Relaxed structures from a DFT study of an O vacancy in amorphous In-Ga-Zn oxide (In:Ga:Zn = 1:2:1)

They can include metastable forms and reference structures, such as a clean host or a free molecule. Learned potentials proposed many of the starting structures, and made any amorphous part.

A periodic cell (Ga36In18O98Zn18, charge +2), relaxed in r2SCAN:
170
Lattice="13.0226 0 0 0 13.0226 0 0 0 13.0226" pbc="T T T"
Zn 10.769 4.595 0.019
O 11.19 12.922 0.021
Zn 6.997 1.615 0.27
Ga 5.978 7.407 0.346
O 0.942 12.167 0.265
O 2.156 6.568 0.365
O 6.504 9.168 0.356
O 4.099 11.126 0.689
O 7.342 3.552 0.875
Zn 8.818 6.764 0.872
O 10.911 2.879 0.964
O 5.981 0.057 1.066
Ga 10.838 9.241 1.098
Zn 2.284 11.107 1.243
O 1.509 9.35 1.408
O 8.685 0.979 1.466
O 9.172 8.505 1.538
O 4.502 2.523 1.57
O 9.924 5.422 1.659
O 11.889 7.816 1.675
In 12.435 12.253 1.657
In 5.866 10.843 1.795
In 5.491 4.472 1.925
O 5.713 6.609 1.992
In 9.112 3.057 2.078
O 11.049 10.796 2.087
O 12.736 4.944 2.221
In 1.621 5.735 2.216
O 7.974 11.244 2.206
Zn 12.414 3.022 2.465
Ga 11.432 6.22 2.456
Zn 5.044 0.73 2.646
O 1.325 2.481 2.599
O 3.311 4.708 2.597
Ga 3.115 2.897 2.81
Zn 0.378 8.583 2.766
Ga 8.305 9.495 2.84
Ga 8.227 12.933 2.94
O 12.319 0.871 3.014
O 1.254 12.056 3.038
O 6.537 9.188 3.104
Ga 5.535 7.723 3.5
Ga 1.238 0.883 3.554
O 3.388 1.242 3.686
O 10.707 2.892 3.738
O 3.915 8.544 3.723
O 5.062 11.677 3.667
O 6.788 0.769 3.755
O 8.151 3.86 3.765
O 1.096 7.028 3.76
O 5.331 3.712 3.891
O 9.766 12.743 3.987
O 12.548 9.66 4.05
Ga 10.969 1.083 4.305
O 11.097 6.282 4.301
In 10.775 10.794 4.298
O 9.33 9.342 4.351
Zn 3.886 10.388 4.504
Ga 0.642 11.024 4.505
In 9.768 4.672 4.758
O 6.05 6.608 4.848
In 6.867 2.631 4.955
Ga 5.05 5.061 5.117
In 2.631 7.744 5.149
O 2.033 10.115 5.195
Ga 5.636 12.583 5.232
Zn 12.918 6.014 5.307
O 12.256 11.966 5.299
O 1.183 1.124 5.392
Zn 10.071 7.848 5.384
O 0.713 4.252 5.459
O 3.432 5.739 5.582
In 3.256 1.106 5.852
O 5.471 1.336 6.02
O 11.301 1.297 6.141
O 9.019 6.358 6.146
O 3.866 12.117 6.077
Zn 0.068 2.532 6.151
O 8.283 1.805 6.329
O 7.025 12.21 6.327
Ga 2.278 4.527 6.365
O 6.174 4.363 6.456
Zn 7.099 6.235 6.5
O 1.249 7.072 6.541
O 3.866 9.005 6.513
O 11.192 8.993 6.533
O 3.318 3.027 6.612
O 10.036 4.021 6.687
Ga 9.94 2.259 7.073
Zn 12.761 8.124 7.143
Ga 12.154 12.571 7.077
O 11.811 6.224 7.194
In 2.524 10.611 7.2
Ga 7.187 0.758 7.423
Zn 5.048 3.102 7.567
Ga 10.075 5.655 7.642
O 10.494 11.668 7.567
O 0.881 11.992 7.622
Zn 7.474 10.951 7.662
Ga 5.073 8.661 7.815
O 12.572 3.021 7.905
O 6.516 7.538 7.876
O 8.648 9.47 7.905
Ga 10.445 9.871 7.951
O 1.972 5.035 8.152
O 1.156 9.027 8.306
O 5.704 10.344 8.289
O 6.268 1.869 8.611
In 12.77 4.944 8.655
In 2.133 7.094 8.692
O 8.028 12.596 8.725
O 11.908 0.259 8.813
O 9.601 1.717 8.787
Ga 7.93 8.117 8.893
O 8.922 6.576 8.982
Ga 10.002 12.859 9.033
O 3.938 8.044 9.14
O 2.947 11.292 9.175
O 10.674 4.771 9.317
Ga 1.235 12.154 9.44
O 4.204 3.348 9.458
O 11.136 9.309 9.595
Ga 4.724 11.154 9.613
In 12.69 1.968 9.675
Ga 2.64 4.215 9.773
O 0.147 6.798 9.771
Ga 5.721 2.607 10.214
O 0.892 3.676 10.2
In 0.369 9.162 10.221
O 1.257 0.693 10.414
In 9.107 2.749 10.543
Ga 9.678 5.792 10.482
O 2.888 5.885 10.515
O 5.291 12.647 10.463
Zn 7.252 12.844 10.472
O 7.129 3.761 10.63
O 0.243 11.152 10.614
O 8.163 8.851 10.659
O 9.963 12.124 10.711
Ga 4.012 8.461 10.934
O 5.225 9.862 10.925
Ga 10.037 8.935 11.032
O 11.108 2.269 11.068
O 2.312 8.919 11.367
Zn 11.624 11.536 11.417
Ga 12.39 6.699 11.471
O 10.493 7.138 11.463
O 8.167 1.183 11.665
Ga 6.923 9.829 11.724
O 9.231 4.559 11.79
O 5.435 1.938 11.92
O 7.426 11.546 12.027
O 12.92 8.31 12.126
Zn 0.785 3.814 12.178
O 4.584 7.272 12.199
Ga 1.399 0.611 12.279
Ga 7.069 4.593 12.297
O 12.422 5.13 12.318
Ga 3.496 5.684 12.27
O 2.699 3.927 12.413
O 10.558 9.999 12.436
In 4.723 12.712 12.457
O 3.109 0.984 12.72
Ga 11.527 1.697 12.73
O 7.408 6.4 12.699
In 9.123 12.55 12.699
O 0.308 2.003 12.807
Ga 3.972 2.678 12.809
O 5.142 4.678 12.8
Ga 1.593 8.301 12.956

A periodic cell (Ga36In18O98Zn18, charge +2), relaxed in HSE06:
170
Lattice="13.0226 0 0 0 13.0226 0 0 0 13.0226" pbc="T T T"
Zn 10.767 4.603 0.002
O 11.186 12.935 0.027
Zn 6.986 1.621 0.265
O 0.936 12.176 0.274
O 2.18 6.562 0.379
Ga 5.969 7.402 0.352
O 6.484 9.164 0.361
O 4.105 11.14 0.721
O 10.9 2.884 0.949
O 7.346 3.548 0.874
Zn 8.807 6.77 0.907
O 5.974 0.064 1.065
Ga 10.821 9.245 1.11
Zn 2.274 11.091 1.236
O 1.515 9.332 1.395
O 8.688 0.974 1.458
O 4.482 2.523 1.555
O 9.942 5.432 1.645
O 9.158 8.519 1.558
O 11.876 7.829 1.684
In 12.429 12.259 1.653
In 5.858 10.845 1.824
In 5.458 4.472 1.916
O 5.68 6.608 1.994
In 9.111 3.044 2.069
O 11.047 10.808 2.076
O 12.758 4.963 2.213
In 1.635 5.754 2.226
O 7.944 11.246 2.242
Ga 11.443 6.222 2.449
Zn 12.404 3.042 2.458
O 1.293 2.451 2.578
O 3.286 4.678 2.598
Zn 5.056 0.744 2.663
Ga 3.072 2.873 2.764
Zn 0.372 8.592 2.763
Ga 8.293 9.503 2.863
Ga 8.221 12.939 2.936
O 12.304 0.845 3.018
O 1.236 12.053 3.044
O 6.528 9.182 3.107
Ga 5.527 7.721 3.502
Ga 1.21 0.871 3.553
O 6.8 0.793 3.744
O 3.371 1.251 3.67
O 10.726 2.893 3.721
O 3.913 8.539 3.747
O 5.073 11.678 3.705
O 8.191 3.83 3.769
O 1.112 7.042 3.756
O 5.378 3.748 3.873
O 12.539 9.683 4.036
O 9.759 12.752 3.982
Ga 10.962 1.09 4.301
O 11.098 6.269 4.288
In 10.774 10.816 4.268
O 9.34 9.364 4.356
Zn 3.893 10.38 4.533
Ga 0.633 11.029 4.514
In 9.785 4.667 4.749
In 6.868 2.632 4.945
O 6.052 6.621 4.853
Ga 5.065 5.07 5.11
In 2.636 7.744 5.162
O 2.028 10.138 5.212
Zn 12.928 6.016 5.308
O 12.243 11.954 5.315
Ga 5.609 12.598 5.27
O 1.18 1.127 5.382
Zn 10.076 7.856 5.385
O 0.725 4.257 5.465
O 3.439 5.736 5.565
In 3.244 1.129 5.826
O 5.439 1.365 5.973
O 11.285 1.305 6.131
Zn 0.067 2.537 6.15
O 9.028 6.352 6.137
O 3.847 12.151 6.097
O 8.267 1.823 6.342
Ga 2.289 4.535 6.362
O 6.997 12.242 6.364
O 6.169 4.367 6.452
Zn 7.104 6.243 6.502
O 1.261 7.086 6.543
O 3.862 9.027 6.522
O 3.297 3.022 6.626
O 11.189 8.968 6.568
O 10.046 4.019 6.67
Ga 9.934 2.264 7.069
Ga 12.146 12.557 7.087
O 11.826 6.207 7.177
Zn 12.76 8.107 7.187
In 2.526 10.633 7.201
Ga 7.213 0.768 7.455
Zn 5.042 3.096 7.552
Ga 10.088 5.653 7.623
O 10.499 11.663 7.595
O 0.87 11.979 7.637
Zn 7.464 10.96 7.679
Ga 5.07 8.668 7.819
O 12.59 3.017 7.91
O 6.519 7.554 7.878
O 8.644 9.482 7.933
Ga 10.442 9.867 7.964
O 1.982 5.048 8.145
O 1.162 9.017 8.333
O 5.69 10.351 8.293
O 6.243 1.853 8.613
In 12.781 4.935 8.635
In 2.133 7.094 8.69
O 8.036 12.601 8.745
O 11.899 0.285 8.797
O 9.58 1.727 8.783
Ga 7.934 8.113 8.9
O 8.923 6.571 8.967
Ga 10.009 12.871 9.041
O 3.94 8.024 9.132
O 2.949 11.294 9.173
O 10.693 4.786 9.289
Ga 1.238 12.147 9.445
O 4.214 3.372 9.451
O 11.142 9.315 9.605
Ga 4.718 11.136 9.632
In 12.695 1.97 9.672
O 0.155 6.775 9.742
Ga 2.646 4.226 9.759
Ga 5.719 2.625 10.206
O 0.908 3.667 10.179
In 0.396 9.167 10.237
O 1.24 0.683 10.413
In 9.103 2.74 10.549
Ga 9.688 5.783 10.454
O 2.885 5.886 10.518
O 5.29 12.606 10.509
Zn 7.245 12.822 10.49
O 7.131 3.757 10.639
O 0.245 11.147 10.616
O 8.171 8.832 10.671
O 9.982 12.154 10.721
Ga 4.026 8.436 10.925
O 5.245 9.829 10.915
Ga 10.048 8.912 11.03
O 11.105 2.26 11.056
Ga 12.4 6.68 11.435
O 10.512 7.12 11.429
O 2.337 8.916 11.374
Zn 11.619 11.508 11.425
O 8.16 1.188 11.662
Ga 6.933 9.819 11.738
O 9.239 4.555 11.758
O 5.426 1.943 11.904
O 7.474 11.523 12.03
O 12.954 8.274 12.099
Zn 0.793 3.811 12.155
O 4.595 7.254 12.189
Ga 1.39 0.608 12.275
Ga 7.066 4.591 12.305
O 12.426 5.124 12.297
Ga 3.5 5.675 12.265
O 2.709 3.923 12.4
O 10.582 9.964 12.433
In 4.71 12.711 12.483
O 3.103 0.977 12.698
Ga 11.528 1.703 12.721
O 7.405 6.388 12.731
In 9.132 12.584 12.681
O 0.304 2.003 12.785
Ga 3.967 2.667 12.792
O 5.146 4.679 12.808
Ga 1.611 8.282 12.95

A periodic cell (Ga36In18O98Zn18, charge +2), relaxed in r2SCAN:
170
Lattice="13.0226 0 0 0 13.0226 0 0 0 13.0226" pbc="T T T"
Zn 10.801 4.597 0.045
Zn 7.133 1.58 0.205
O 0.89 12.197 0.221
O 10.966 12.989 0.162
O 6.466 9.211 0.377
O 2.341 6.628 0.526
Ga 6.001 7.436 0.542
O 4.092 11.152 0.635
Zn 9.052 6.925 0.737
O 6.062 0.039 0.951
O 10.912 2.922 0.992
O 7.298 3.599 0.981
Ga 10.703 9.32 1.047
Zn 2.255 11.13 1.068
O 11.817 7.742 1.337
O 1.603 9.38 1.361
O 8.625 1.272 1.523
In 12.365 12.308 1.625
O 9.915 5.455 1.74
In 5.948 10.87 1.675
O 4.477 2.44 1.78
O 9.182 8.574 1.779
O 11.689 10.448 2.034
In 9.081 3.271 2.122
In 5.491 4.486 2.095
In 1.603 5.588 2.112
O 5.548 6.671 2.159
O 8.019 11.347 2.252
Zn 12.442 3.01 2.395
Ga 11.479 6.242 2.395
Zn 0.111 8.849 2.41
Zn 5.031 0.708 2.57
O 1.335 2.438 2.691
O 12.748 4.923 2.678
Ga 8.148 0.089 2.803
O 3.274 4.677 2.805
O 12.238 0.96 3.013
Ga 8.352 9.646 3.042
Ga 3.116 2.857 3.05
O 1.05 12.045 3.094
O 6.567 9.242 3.195
O 1.071 7.128 3.373
O 5.124 11.874 3.363
Ga 1.206 0.847 3.647
Ga 5.407 7.876 3.62
O 10.636 3.164 3.692
O 3.843 8.865 3.744
O 6.73 0.887 3.778
O 8.03 4.019 3.844
O 9.556 0.114 4.048
O 3.26 1.2 3.956
O 5.189 3.725 4.054
Ga 10.857 1.392 4.158
O 11.133 6.571 4.242
Zn 3.771 10.771 4.169
O 12.837 9.29 4.275
O 9.53 9.756 4.441
Ga 0.329 11.025 4.537
In 9.661 5.008 4.69
In 2.052 8.384 4.736
Zn 0.113 6.034 4.801
Zn 11.057 8.576 4.839
In 6.789 2.74 5.018
O 5.74 6.7 5
Ga 5.958 12.565 5.023
Ga 4.806 5.112 5.239
O 1.999 10.507 5.259
In 9.684 11.57 5.408
O 11.989 11.897 5.426
O 1.054 0.83 5.513
O 0.648 4.254 5.458
O 7.458 11.751 5.765
O 4.287 11.932 5.774
O 11.224 1.515 6.015
O 3.234 5.582 5.999
In 3.199 0.805 6.111
O 0.943 7.294 6.13
O 5.607 1.11 6.2
Zn 12.175 3.534 6.303
O 8.844 6.15 6.269
O 8.133 1.893 6.442
Ga 12.6 0.276 6.487
O 10.261 3.97 6.454
Ga 2.127 4.175 6.514
O 5.999 4.349 6.529
Zn 6.978 6.165 6.491
O 3.562 8.628 6.62
O 11.199 8.985 6.746
O 3.241 2.769 6.793
Ga 9.799 2.323 7.062
In 3.156 10.725 7.09
Zn 12.49 7.788 7.403
Zn 7.107 10.897 7.446
Ga 6.899 1.04 7.55
O 11.686 6.004 7.471
O 10.094 11.631 7.481
In 2.441 7.007 7.612
Ga 9.897 5.563 7.691
O 2.424 12.609 7.731
Zn 4.873 3.29 7.759
Ga 5.023 8.447 7.787
O 6.538 7.451 7.901
O 8.377 9.561 8.014
Ga 10.196 9.786 7.989
O 5.332 10.298 8.033
O 12.471 3.236 8.15
O 1.874 5.015 8.224
O 12.694 0.248 8.3
O 7.54 12.62 8.584
O 9.662 1.545 8.698
O 6.138 2.081 8.818
O 0.798 7.637 8.831
Ga 9.443 12.753 8.785
In 12.845 5.135 8.981
O 3.986 7.502 8.971
Ga 7.903 8.059 8.951
O 9.278 6.877 9.094
Ga 1.21 12.459 9.09
O 9.673 4.366 9.151
O 2.835 10.345 9.159
O 4.158 3.603 9.615
In 12.684 1.984 9.707
O 10.849 9.444 9.697
Ga 4.531 10.685 9.759
Ga 2.594 4.466 9.913
O 0.374 11.012 9.893
In 1.224 9.155 10.127
Zn 11.629 11.179 10.298
Ga 5.629 2.841 10.417
In 9.057 2.791 10.449
O 0.922 3.779 10.406
O 10.084 12.187 10.372
O 1.149 0.686 10.479
Ga 9.867 5.74 10.48
O 11.719 5.944 10.483
O 5 12.29 10.479
Zn 6.894 12.861 10.483
O 5.343 9.275 10.614
O 8.048 8.683 10.73
O 7.102 3.835 10.827
Ga 4.035 7.754 10.783
O 2.922 5.99 10.855
O 11.058 2.248 11.033
Ga 9.849 8.89 11.14
O 8.143 1.06 11.497
O 2.756 8.887 11.523
Ga 6.801 9.692 11.661
O 7.403 11.417 11.771
O 9.291 4.601 11.876
O 0.215 8.298 11.898
O 5.355 1.884 11.97
O 10.239 7.301 12.044
Ga 12.152 6.866 12.054
Ga 1.327 0.69 12.328
O 4.785 7.044 12.284
In 9.253 12.217 12.309
Zn 0.713 3.886 12.353
Ga 7.187 4.661 12.463
O 10.19 10.148 12.466
In 4.614 12.783 12.469
Ga 3.562 5.584 12.556
Ga 11.382 1.69 12.742
O 3.03 1.054 12.816
O 0.18 2.028 12.849
O 2.594 3.943 12.842
Ga 3.96 2.705 13.017
O 5.095 4.497 12.985
O 12.582 5.332 12.997
O 7.415 6.412 12.963
Ga 1.789 8.278 12.969

A periodic cell (Ga36In18O98Zn18, charge +2), relaxed in HSE06:
170
Lattice="13.0226 0 0 0 13.0226 0 0 0 13.0226" pbc="T T T"
Zn 10.795 4.604 0.048
Zn 7.154 1.578 0.209
O 0.89 12.208 0.229
O 10.958 12.996 0.165
O 6.445 9.217 0.376
O 2.337 6.599 0.527
Ga 5.997 7.437 0.548
O 4.106 11.169 0.637
Zn 9.062 6.928 0.735
O 6.065 0.041 0.945
O 10.901 2.923 0.983
O 7.302 3.609 0.992
Ga 10.712 9.32 1.035
Zn 2.258 11.094 1.006
O 1.603 9.356 1.337
O 11.812 7.756 1.372
O 8.618 1.29 1.561
In 12.366 12.308 1.621
O 9.926 5.46 1.737
O 9.174 8.602 1.748
In 5.941 10.874 1.688
O 4.446 2.426 1.774
O 11.689 10.459 2.013
In 9.085 3.277 2.129
In 5.462 4.487 2.087
In 1.627 5.63 2.158
O 5.522 6.675 2.16
O 7.992 11.355 2.277
Zn 12.42 3.026 2.405
Ga 11.486 6.245 2.398
Zn 0.11 8.869 2.412
Zn 5.043 0.71 2.568
O 12.77 4.943 2.631
O 1.294 2.407 2.68
Ga 8.136 0.095 2.818
O 3.256 4.638 2.801
O 12.215 0.928 3.012
Ga 3.063 2.826 3.012
Ga 8.345 9.648 3.03
O 1.027 12.041 3.119
O 6.564 9.234 3.18
O 1.089 7.141 3.412
O 5.12 11.879 3.373
Ga 5.402 7.879 3.623
Ga 1.17 0.833 3.659
O 10.668 3.153 3.685
O 6.718 0.894 3.788
O 3.84 8.866 3.776
O 8.084 3.992 3.869
O 3.223 1.212 3.969
O 5.243 3.771 4.039
O 9.536 0.116 4.069
Ga 10.848 1.379 4.154
O 11.136 6.55 4.245
Zn 3.768 10.777 4.188
O 12.83 9.295 4.275
O 9.516 9.759 4.435
Ga 0.318 11.022 4.554
In 9.682 4.998 4.705
Zn 0.109 6.055 4.838
In 2.054 8.399 4.765
Zn 11.05 8.584 4.847
In 6.795 2.749 5.018
O 5.746 6.713 5.004
Ga 5.945 12.58 5.035
Ga 4.826 5.122 5.243
O 1.988 10.504 5.282
In 9.653 11.565 5.402
O 11.977 11.883 5.444
O 1.023 0.84 5.522
O 0.653 4.271 5.475
O 7.44 11.748 5.762
O 4.265 11.958 5.782
O 11.216 1.51 6.012
O 3.255 5.585 6.012
In 3.165 0.816 6.11
O 0.959 7.308 6.149
O 5.616 1.12 6.206
Zn 12.201 3.459 6.281
O 8.845 6.122 6.274
O 8.13 1.922 6.45
Ga 12.58 0.262 6.495
O 10.296 3.969 6.45
Ga 2.138 4.194 6.518
O 5.998 4.349 6.529
Zn 6.981 6.176 6.5
O 3.559 8.649 6.647
O 3.225 2.768 6.8
O 11.186 8.966 6.755
Ga 9.797 2.341 7.066
In 3.157 10.74 7.102
Zn 12.497 7.796 7.433
O 11.692 6.011 7.485
Zn 7.115 10.905 7.454
O 10.061 11.619 7.464
Ga 6.904 1.061 7.554
In 2.443 7.024 7.63
Ga 9.908 5.561 7.689
O 2.396 12.61 7.72
Zn 4.867 3.285 7.758
Ga 5.022 8.461 7.801
O 6.531 7.458 7.912
O 8.367 9.55 8.022
Ga 10.179 9.779 7.979
O 5.336 10.307 8.04
O 12.472 3.194 8.142
O 1.867 5.034 8.226
O 12.678 0.234 8.305
O 7.549 12.638 8.579
O 9.651 1.549 8.69
O 6.131 2.084 8.824
O 0.833 7.71 8.824
Ga 9.452 12.758 8.771
In 12.832 5.081 8.952
O 3.987 7.518 8.981
Ga 7.899 8.052 8.961
O 9.668 4.352 9.136
O 9.26 6.858 9.095
Ga 1.199 12.459 9.089
O 2.855 10.381 9.171
O 4.159 3.617 9.617
In 12.676 1.968 9.712
O 10.827 9.435 9.684
Ga 4.551 10.693 9.766
Ga 2.592 4.471 9.914
O 0.387 11.015 9.911
In 1.263 9.182 10.136
Zn 11.632 11.134 10.306
O 10.114 12.196 10.346
Ga 5.629 2.854 10.415
O 0.919 3.776 10.381
O 11.716 5.939 10.425
O 1.141 0.686 10.473
In 9.062 2.792 10.451
Ga 9.868 5.723 10.461
O 5.027 12.282 10.505
Zn 6.917 12.857 10.485
O 5.353 9.282 10.621
O 8.05 8.671 10.739
O 7.106 3.83 10.845
Ga 4.047 7.757 10.791
O 2.934 5.992 10.851
O 11.056 2.235 11.026
Ga 9.85 8.874 11.135
O 8.165 1.061 11.5
O 2.765 8.878 11.535
Ga 6.811 9.692 11.668
O 7.451 11.402 11.755
O 9.296 4.604 11.859
O 0.229 8.273 11.877
O 5.356 1.892 11.963
Ga 12.163 6.845 11.985
O 10.262 7.294 12.031
Ga 1.327 0.689 12.32
Zn 0.719 3.885 12.336
O 4.788 7.038 12.287
In 9.288 12.21 12.266
O 10.224 10.14 12.442
Ga 7.186 4.663 12.476
Ga 3.567 5.574 12.547
In 4.623 12.789 12.473
Ga 11.38 1.693 12.741
O 3.035 1.041 12.787
O 0.176 2.025 12.823
O 2.615 3.923 12.773
O 12.569 5.329 12.941
Ga 3.963 2.691 13.002
O 5.097 4.5 13.002
O 7.412 6.41 12.982
Ga 1.782 8.242 12.959

A periodic cell (Ga36In18O98Zn18, charge +2), relaxed in r2SCAN:
170
Lattice="13.0226 0 0 0 13.0226 0 0 0 13.0226" pbc="T T T"
O 2.453 3.985 0.003
Ga 3.841 2.743 0.068
O 4.961 4.627 0.074
O 0.811 12.203 0.215
O 10.966 13.007 0.17
O 2.15 6.63 0.375
O 6.375 9.217 0.438
Zn 7.075 1.603 0.475
Ga 5.888 7.439 0.547
Zn 9.008 6.943 0.64
O 4.029 11.201 0.789
O 10.852 2.902 0.873
O 7.241 3.656 0.98
Zn 2.161 11.072 1.046
Ga 10.918 9.261 1.118
O 5.96 0.066 1.188
O 1.394 9.353 1.334
O 9.927 5.457 1.565
O 11.956 7.765 1.612
In 12.284 12.288 1.646
O 9.252 8.627 1.669
O 4.435 2.426 1.819
In 5.938 10.902 1.784
O 8.512 1.4 1.86
In 1.64 5.477 2.006
In 9.094 3.403 2.113
In 5.469 4.424 2.176
O 5.592 6.622 2.176
O 11.542 10.522 2.241
Zn 12.344 2.972 2.32
Ga 11.463 6.152 2.343
O 8.019 11.434 2.341
O 12.753 4.862 2.403
O 1.251 2.354 2.56
Zn 4.947 0.686 2.82
Zn 0.387 8.524 2.752
O 3.263 4.597 2.904
O 12.136 0.931 3.028
Ga 2.998 2.786 2.992
Ga 8.462 9.702 2.958
Ga 8.085 0.13 3.051
O 0.98 12.017 3.086
O 6.695 9.262 3.172
O 1.246 6.912 3.513
Ga 1.033 0.824 3.584
Ga 5.681 7.826 3.611
O 5.077 11.707 3.62
O 10.751 3.196 3.699
O 4.011 8.639 3.726
O 8.13 4.181 3.803
O 3.196 1.131 3.89
O 6.624 0.817 4.087
O 5.451 3.683 4.124
Zn 3.688 10.519 4.078
O 11.179 6.451 4.209
O 9.507 0.169 4.279
Ga 10.838 1.435 4.303
O 12.711 9.155 4.545
O 9.519 9.72 4.469
Ga 0.347 10.903 4.476
Zn 10.854 8.384 4.686
In 9.804 4.822 4.915
In 2.722 7.527 4.882
O 5.995 6.744 5.049
Zn 12.995 5.951 5.058
O 2.081 10.492 5.112
In 7.192 2.87 5.195
Ga 5.134 5.113 5.218
Ga 5.941 12.418 5.221
O 0.782 4.18 5.423
O 0.93 1.089 5.46
In 9.715 11.522 5.477
O 12.1 11.741 5.523
O 3.453 5.647 5.672
O 7.495 11.672 5.865
In 2.958 0.794 6.028
O 11.437 1.436 6.047
Zn 12.754 2.828 6.13
O 9.195 3.215 6.136
O 8.989 6.374 6.098
O 1.111 7.117 6.207
O 4.329 12.284 6.221
Ga 2.382 4.283 6.287
O 3.385 2.761 6.546
Zn 13.019 8.698 6.536
O 6.194 4.446 6.615
Zn 7.174 6.219 6.63
Ga 12.754 0.035 6.66
O 6.389 1.628 6.746
O 3.632 8.528 6.661
O 11.644 5.606 6.944
O 11.042 8.473 6.909
In 2.794 10.594 7.091
Ga 10.291 6.76 7.323
O 1.478 12.497 7.424
Zn 5.116 3.018 7.504
O 10.21 11.406 7.507
Ga 10.157 2.833 7.638
Zn 7.258 10.823 7.594
Ga 5.023 8.442 7.889
O 1.186 9.361 7.896
Ga 7.459 0.916 8.033
O 12.035 3.111 8.05
O 2.047 4.957 8.006
In 2.248 7.21 7.997
O 8.471 9.344 7.989
O 6.478 7.349 8.096
Ga 10.264 9.68 8.137
O 5.424 10.239 8.083
O 9.336 1.211 8.192
O 12.133 0.242 8.465
In 12.871 5.113 8.634
O 7.45 12.295 8.806
Ga 10.341 12.788 8.766
O 9.354 3.851 8.988
O 9.278 6.783 8.959
Ga 7.876 8.004 9.064
O 2.999 11.154 9.13
O 3.862 7.814 9.18
O 4.237 3.112 9.283
O 0.653 6.99 9.291
Ga 1.391 12.144 9.289
O 6.921 1.787 9.596
Ga 2.719 4.167 9.599
Ga 4.748 11.049 9.643
In 12.67 1.924 9.761
O 10.977 9.301 9.791
In 0.707 8.964 9.977
O 0.944 3.634 10.071
Ga 9.725 5.308 10.052
O 11.508 5.678 10.11
O 0.334 10.973 10.232
O 1.254 0.616 10.352
O 10.173 12.101 10.432
Ga 5.6 2.767 10.467
In 8.698 2.659 10.621
O 5.093 12.516 10.646
Zn 7.024 12.908 10.625
O 3.136 5.521 10.668
O 10.825 2.022 10.831
O 8.069 8.716 10.793
O 5.268 9.624 10.77
O 6.839 4.053 10.861
Ga 3.991 8.256 10.948
Zn 11.649 11.013 10.947
Ga 9.904 8.803 11.224
O 2.369 8.935 11.405
Ga 12.041 6.653 11.603
O 9.251 4.526 11.67
Ga 6.818 9.741 11.762
O 8.196 1.036 11.918
O 12.914 8.228 11.852
O 7.432 11.423 11.99
O 5.282 1.986 12.116
Zn 0.757 3.887 12.079
O 10.274 7.241 12.082
Ga 1.28 0.632 12.233
O 4.589 7.198 12.297
O 0.069 2.017 12.386
Ga 3.452 5.617 12.435
In 9.275 12.214 12.36
Ga 6.866 4.74 12.517
O 10.46 10.131 12.459
Ga 11.268 1.688 12.586
O 12.517 5.231 12.637
In 4.58 12.849 12.617
O 2.929 1.085 12.828
Zn 10.728 4.583 12.895
O 7.319 6.476 12.907
Ga 1.469 8.268 12.894
